Relaxed surfaces of ZnTeO4 (P4/m)

Miller indices refer to the conventional cell with roughly a = 10.4 Å, c = 3.1 Å. A slab's termination, or an adsorbate's site, needn't be the most stable one. Unless it was free, the lattice is the bulk crystal's, which may come from another functional.

A (100) slab (16 O, 4 Te and 4 Zn atoms), relaxed in PBEsol:
24
Lattice="3.0555 0 0 0 10.4987 0 0 0 23.5246" pbc="T T F"
O 0 8.583 6.999
O 1.528 0.229 7.911
Te 1.528 8.84 8.239
Zn 0 1.391 8.363
O 1.528 2.78 8.476
O 1.528 7.01 8.772
O 0 9.114 9.533
O 0 4.6 9.966
Zn 0 6.726 10.061
Te 1.528 3.323 10.289
O 0 2.041 10.527
O 1.528 6.787 11.404
O 1.528 3.712 12.12
O 0 8.458 12.997
Te 1.528 7.176 13.235
Zn 0 3.773 13.463
O 0 5.899 13.559
O 0 1.385 13.991
O 1.528 3.488 14.752
O 1.528 7.718 15.049
Zn 0 9.108 15.161
Te 1.528 1.658 15.285
O 1.528 10.269 15.613
O 0 1.916 16.526

A (211) slab (80 O, 20 Te and 20 Zn atoms), relaxed in PBEsol:
120
Lattice="10.9343 0 0 -1.7077 12.0271 0 0 0 26.7965" pbc="T T F"
O -1.199 10.2 6.926
O 6.086 1.226 7.105
O 1.184 4.563 7.246
O 3.292 2.253 7.339
O -0.841 7.301 7.309
O 6.033 4.653 7.483
O 5.756 7.463 7.476
O 5.594 10.742 7.574
Zn 5.167 2.847 7.907
Zn -1.647 11.929 7.92
O 0.627 1.76 8.11
Te 1.894 3.123 8.138
Te 7.291 0.429 8.239
Zn -0.09 5.769 8.173
Te -0.784 8.929 8.233
O 9.175 0.717 8.341
Te 4.991 5.961 8.287
Zn 5.844 9.078 8.548
O 3.805 4.436 8.705
O 3.376 7.008 8.857
O 7.344 2.345 9.108
O 0.822 8.758 9.082
O 10.069 4.082 9.205
O -1.245 10.721 9.393
O 8.897 8.285 9.585
Zn 9.41 2.219 9.692
O 4.812 2.262 9.926
O 6.507 0.061 10.021
O 4.549 9.042 10.029
O 6.957 10.044 10.026
O 1.812 3.461 10.062
O 0.587 6.049 10.063
O 5.603 6.371 10.075
Zn 3.81 3.868 10.689
Te 3.959 7.362 10.697
Te 6.445 1.947 10.827
Te 0.067 4.382 10.842
Te 8.679 9.884 10.812
Zn 0.448 7.849 10.915
Zn 5.279 10.356 11.268
O 8.208 1.706 11.415
O 10.541 2.634 11.38
O 3.344 5.714 11.358
O 2.333 8.253 11.467
O 6.29 3.748 11.601
O -0.578 9.435 11.597
O 8.535 11.632 11.712
O 9.439 5.13 11.788
O 4.694 7.896 12.453
O 7.845 9.264 12.537
O 5.625 1.405 12.58
O 3.825 3.499 12.648
O 0.939 4.764 12.628
O 3.551 10.41 12.567
O -0.144 7.249 12.822
O 5.982 11.256 12.824
Zn 9.115 2.55 12.942
Zn 2.904 5.228 13.239
Te 3.102 8.715 13.284
Te 5.562 3.278 13.392
Te 7.768 11.035 13.404
Te -0.706 5.598 13.512
Zn -0.508 9.085 13.557
Zn 4.215 11.763 13.855
O 7.348 3.057 13.973
O 2.54 7.064 13.975
O -1.429 10.814 14.149
O 9.413 0.881 14.216
O 9.779 3.903 14.229
O 1.457 9.549 14.169
O 5.485 5.049 14.26
O 8.636 6.417 14.344
O 3.891 9.183 15.009
O 4.795 2.681 15.085
O 2.974 4.878 15.2
O 7.04 10.565 15.196
O 0.063 6.06 15.33
O 6.83 0.58 15.382
O -0.948 8.599 15.438
O 2.789 11.679 15.416
Zn 8.051 3.957 15.529
Zn 1.948 6.464 15.882
Te 8.593 0.339 15.97
Te 4.651 4.429 15.985
Te 2.329 9.931 15.955
Te 9.371 6.951 16.099
Zn -1.414 10.445 16.108
O 7.727 7.942 16.721
O 1.808 8.264 16.734
O 0.584 10.852 16.735
O 8.531 2.225 16.776
O 6.373 4.269 16.771
O 8.781 5.271 16.767
O 10.225 0.024 16.871
Zn 5.627 0.066 17.105
O 4.433 6.028 17.212
O 3.641 3.592 17.403
O 3.261 10.231 17.591
O 1.573 5.555 17.715
O 5.987 11.968 17.689
O -0.98 7.305 17.939
O 9.525 9.877 18.091
Zn 7.486 5.235 18.248
O 5.863 1.568 18.456
Te 8.339 8.353 18.509
Te 7.747 1.857 18.558
Te 3.179 5.384 18.564
Zn 2.486 8.544 18.623
O 3.476 0.526 18.687
Te 0.502 11.19 18.659
Zn 4.043 2.384 18.877
Zn 8.163 11.466 18.889
O 7.736 3.571 19.222
O 7.575 6.85 19.32
O 7.297 9.66 19.313
O 0.811 0.033 19.457
O 3.237 7.012 19.488
O 1.212 9.75 19.55
O 8.951 1.06 19.692
O 3.595 4.113 19.871

A (201) slab (64 O, 16 Te and 16 Zn atoms), relaxed in PBEsol with the first 40 atoms held:
96
Lattice="10.4987 0 0 0 12.1478 0 0 0 25.5892" pbc="T T F"
O 0.295 0.625 10.707
Te 7.166 6.714 10.698
O 2.084 3.481 10.812
Zn 8.887 9.438 10.88
Zn 6.693 3.218 10.965
O 4.632 3.022 11.079
O 9.191 2.81 11.202
O 3.724 5.635 11.326
O 6.775 5.125 11.623
O 1.308 7.95 11.746
O 5.866 7.738 11.87
Zn 3.806 7.542 11.984
Zn 1.612 1.322 12.068
O 8.414 7.279 12.137
O 10.204 10.135 12.242
Te 3.333 4.046 12.251
Te 1.544 9.797 12.438
O 7.598 9.844 12.411
O 8.66 0.608 12.484
O 3.386 9.424 12.656
O 7.113 2.873 12.933
O 1.839 11.689 13.105
O 2.901 2.453 13.178
Te 8.955 2.5 13.151
O 0.295 2.162 13.347
Te 7.166 8.251 13.338
O 2.084 5.018 13.452
Zn 8.887 10.975 13.521
Zn 6.693 4.755 13.606
O 4.632 4.559 13.72
O 9.191 4.347 13.843
O 3.724 7.172 13.967
O 6.775 6.662 14.263
O 1.308 9.487 14.387
O 5.866 9.275 14.51
Zn 3.806 9.079 14.624
Zn 1.612 2.859 14.709
O 8.414 8.816 14.778
Te 3.333 5.583 14.892
O 10.204 11.672 14.883
O 8.176 6.7 7.12
O 7.401 0.249 7.228
O 8.589 9.909 7.255
O 0.292 11.615 7.682
Te 8.938 11.597 7.906
Te 7.392 5.265 8.114
Zn 8.756 8.205 8.131
O 1.977 2.201 8.23
Zn 6.593 1.582 8.411
O 4.716 1.669 8.505
O 3.714 4.257 8.613
O 9.257 1.353 8.691
O 7.024 3.497 8.92
Zn 1.216 0.623 8.966
O 1.316 6.568 9.05
O 6.014 6.227 9.158
Te 3.381 2.58 9.437
Zn 3.1 5.821 9.429
O 10.256 8.775 9.371
O 8.51 5.724 9.645
O 7.632 8.334 9.791
O 8.624 11.256 9.847
O 3.385 7.866 9.909
Te 1.508 8.239 9.855
O 2.762 0.947 10.319
O 7.084 1.314 10.358
Te 8.948 0.986 10.545
O 1.824 10.118 10.491
Te 1.55 11.311 15.045
O 8.675 2.179 15.098
O 3.415 10.983 15.232
O 7.737 11.35 15.27
O 1.875 1.041 15.742
Te 8.991 4.058 15.734
O 7.114 4.431 15.681
O 2.867 3.963 15.798
O 1.989 6.573 15.944
O 0.242 3.522 16.218
Zn 7.399 6.476 16.161
Te 7.118 9.717 16.152
O 4.485 6.07 16.431
O 9.183 5.729 16.539
Zn 9.282 11.674 16.624
O 3.475 8.8 16.669
O 1.242 10.944 16.898
O 6.784 8.04 16.976
O 5.783 10.628 17.084
Zn 3.906 10.715 17.178
O 8.522 10.096 17.359
Zn 1.743 4.092 17.458
Te 3.107 7.032 17.475
Te 1.561 0.7 17.683
O 10.207 0.682 17.907
O 1.91 2.388 18.334
O 3.098 12.048 18.361
O 2.323 5.597 18.469

A (110) slab (32 O, 8 Te and 8 Zn atoms), relaxed in PBEsol:
48
Lattice="3.0555 0 0 0 14.8474 0 0 0 30.835" pbc="T T F"
O 0 2.103 7.007
O 1.528 14.572 7.301
Te 1.528 1.448 8.083
Zn 0 13.584 8.287
O 1.528 12.475 8.847
O 1.528 3.046 9.134
O 0 0.764 9.243
O 0 10.301 9.671
Zn 0 3.529 10.291
Te 1.528 11.345 10.393
O 0 12.432 11.141
O 1.528 4.392 11.377
O 1.528 10.381 12.037
O 0 2.392 12.254
Te 1.528 3.447 13.017
Zn 0 11.055 13.172
O 0 4.564 13.716
O 1.528 12.018 14.109
O 0 14.326 14.159
O 0 9.435 14.54
O 1.528 2.391 14.562
O 1.528 7.109 14.634
Te 1.528 13.551 15.185
Zn 0 5.962 15.3
Zn 0 1.462 15.535
Te 1.528 8.72 15.65
O 1.528 0.315 16.201
O 1.528 5.033 16.273
O 0 12.836 16.294
O 0 7.945 16.676
O 1.528 10.253 16.726
O 0 2.859 17.119
Zn 0 11.216 17.663
Te 1.528 3.977 17.818
O 0 5.031 18.581
O 1.528 11.89 18.798
O 1.528 3.032 19.458
O 0 9.839 19.694
Te 1.528 10.926 20.442
Zn 0 3.895 20.544
O 0 11.971 21.164
O 0 6.659 21.592
O 1.528 4.378 21.701
O 1.528 9.796 21.988
Zn 0 8.687 22.548
Te 1.528 5.976 22.752
O 1.528 7.699 23.534
O 0 5.321 23.828

A (211) slab (80 O, 20 Te and 20 Zn atoms), relaxed in PBEsol with the first 44 atoms held:
120
Lattice="10.9343 0 0 -1.7077 12.0271 0 0 0 27.3333" pbc="T T F"
Te 1.919 1.254 11.391
Zn 6.825 7.396 11.417
O 5.224 2.813 11.622
O 3.925 5.267 11.64
O 8.229 10.964 11.714
O 7.971 0.865 11.804
O 1.117 6.572 11.797
O -0.796 8.588 11.855
O -0.203 11.614 12.185
O 0.293 2.005 12.252
O 6.372 5.151 12.52
O 5.161 7.57 12.588
O 5.754 10.595 12.917
O 5.548 0.584 12.975
O 9.628 6.292 12.969
O 2.74 1.889 13.133
O 7.663 8.22 13.059
O 1.441 4.343 13.151
Te 4.746 5.903 13.381
Zn 9.067 11.787 13.356
Zn 4.719 2.368 13.525
Te 7.317 0.459 13.635
Te 9.428 8.129 13.698
Zn 1.093 6.22 13.808
Te 1.065 2.685 13.952
Zn 5.971 8.827 13.978
O 4.371 4.244 14.183
O 3.071 6.699 14.201
O 9.083 0.368 14.275
O 7.117 2.296 14.365
O 0.263 8.003 14.358
O 9.284 10.019 14.416
O 0.651 1.018 14.746
O 10.374 3.437 14.813
O 5.518 6.582 15.081
O 4.307 9.001 15.148
O 6.607 0 15.478
O 4.695 2.016 15.536
O 8.774 7.723 15.53
O 6.809 9.651 15.62
O 1.886 3.32 15.694
O 0.587 5.775 15.712
Zn 9.921 1.192 15.917
Te 3.892 7.334 15.942
O 0.361 10.458 7.32
O 7.312 4.579 7.381
O 5.897 10.208 7.414
O 9.66 5.806 7.602
O 2.744 1.217 7.753
O 6.75 1.49 7.843
O 7.155 7.837 7.877
O 0.054 3.393 8.028
O 2.921 11.191 8.201
Zn 4.76 11.5 8.314
Te 6.637 3.22 8.372
Zn -0.045 8.969 8.471
Zn 1.488 2.33 8.638
Te 0.111 5.148 8.62
Zn 7.931 6.232 8.596
Te 7.205 9.547 8.556
Te 1.171 11.585 8.599
O 9.033 9.647 8.944
O 4.918 3.685 9.045
O 1.902 5.253 9.021
O 7.142 11.459 9.315
O 0.059 7.262 9.369
O 1.049 0.597 9.764
O 0.731 10.202 9.879
O 6.099 6.03 9.96
O 7.329 3.542 10.104
O 4.716 11.362 10.32
O -0.566 4.909 10.421
O 8.508 6.851 10.442
O 6.45 9.195 10.369
O 3.542 0.596 10.505
O 2.144 2.934 10.488
Zn -1.063 10.573 10.667
Te 5.608 4.463 10.85
Zn 5.339 0.744 11.073
Te -0.651 6.774 11.127
Te 6.466 11.105 11.079
Zn 1.955 4.791 11.162
Te 6.462 1.814 16.206
Zn 3.856 3.797 16.172
Zn 0.473 7.844 16.26
Te 8.572 9.51 16.254
Te 0.203 4.125 16.484
Zn 5.167 10.042 16.666
O 3.668 5.654 16.845
O 2.269 7.992 16.828
O 8.238 1.737 16.891
O 6.377 3.678 16.912
O -0.612 9.253 17.013
O 8.588 11.42 16.965
O 9.416 5.046 17.229
O -0.287 2.558 17.374
O 3.373 10.413 17.454
O 4.762 7.99 17.569
O 5.752 1.326 17.964
O 7.896 9.156 18.018
O 3.909 3.335 18.312
O 0.893 4.902 18.288
O 6.005 10.968 18.389
Zn 8.814 2.356 18.737
Te 5.7 3.439 18.713
Zn 4.324 6.258 18.695
Te 2.932 9.03 18.734
Te 7.833 11.068 18.777
Zn 4.149 11.646 18.862
Te 10.109 5.368 18.962
Zn -0.656 9.115 19.02
O 1.183 9.424 19.133
O 5.757 5.195 19.305
O 9.591 0.75 19.456
O -0.939 7.097 19.49
O 3.067 7.371 19.581
O 7.086 2.781 19.732
O 9.141 10.407 19.92
O 9.434 4.009 19.952
O 3.742 10.157 20.014

A (111) slab (64 O, 16 Te and 16 Zn atoms), relaxed in PBEsol with the first 37 atoms held:
96
Lattice="10.9343 0 0 0.8539 10.9009 0 0 0 25.4619" pbc="T T F"
O 1.504 5.448 10.647
Zn 5.573 7.266 10.733
Zn 2.8 10.588 10.823
O 6.014 1.505 10.909
O 10.992 2.744 11.107
O 7.971 6.623 11.278
Te 1.919 7.19 11.259
O 4.779 10.651 11.439
Zn 10.775 4.746 11.6
O 8.516 1.634 11.701
O 5.548 5.598 11.912
O 2.294 8.931 11.86
O 7.225 9.948 11.982
Te 10.282 1.12 12.09
Te 7.317 5.044 12.291
O 11.228 7.116 12.4
O 1.117 0.565 12.47
O 5.224 8.133 12.522
O 9.083 4.529 12.681
Zn 6.825 1.418 12.781
O 2.74 6.413 12.943
Te 5.6 9.875 13.122
O 10.482 10.441 13.104
O 6.607 3.419 13.275
O 0.651 4.658 13.473
Zn 4.719 6.476 13.558
Zn 1.946 9.799 13.649
O 5.161 0.716 13.734
O 10.138 1.954 13.932
O 7.117 5.834 14.103
Te 1.065 6.4 14.085
O 3.925 9.862 14.264
Zn 9.921 3.956 14.426
O 7.663 0.845 14.526
O 4.695 4.809 14.737
O 1.441 8.141 14.685
O 6.372 9.159 14.807
O 4.5 7.882 7.374
Te 6.317 0.836 7.543
O 2.074 6.516 7.527
O 0.855 1.02 7.613
O 8.137 4.913 7.765
Zn 9.661 3.941 8.043
O 6.795 2.473 8.131
Zn 6.3 7.816 8.079
Zn 2.652 0.563 8.168
O 0.629 3.649 8.386
O 8.21 7.627 8.437
O 4.615 0.562 8.49
Te 2.976 7.858 8.453
O 9.423 2.147 8.764
Zn 0.866 5.598 8.805
O 3.022 9.685 8.869
O 7.927 10.719 8.994
Te 0.349 1.887 9.219
O 6.153 6.186 9.193
Te 8.065 5.967 9.341
O 1.241 7.868 9.576
O 9.93 5.497 9.689
O 5.92 9.002 9.678
O 2.128 1.466 9.859
Zn 7.789 2.353 9.963
O 3.624 7.105 10.139
O 10.59 0.312 10.31
Te 6.42 10.67 10.338
O 7.521 4.223 10.499
Te 9.454 0.351 14.921
Te 6.461 4.306 15.109
O 10.291 6.468 15.121
O 4.284 7.324 15.336
O 1.06 10.563 15.378
Zn 5.933 0.525 15.626
O 8.209 3.792 15.648
O 1.833 5.721 15.761
Te 4.679 9.084 15.994
O 5.733 2.666 16.05
O 9.553 9.804 16.212
Zn 3.775 5.645 16.306
O 10.766 4.024 16.403
Zn 1.442 8.708 16.522
O 9.418 1.38 16.672
O 6.637 5.497 16.676
O 5.317 10.704 16.675
Te 10.867 5.811 16.859
O 3.179 9.145 17.095
O 5.988 7.91 17.424
Zn 8.107 4.503 17.614
O 5.631 6.713 17.609
Te 8.494 0.07 17.721
O 6.731 0.504 17.667
O 4.122 4.397 17.737
O 0.665 7.324 17.653
Te 5.208 2.902 17.963
O 9.412 5.795 18.011
O 6.863 3.454 18.617
O 10.189 10.459 19.204
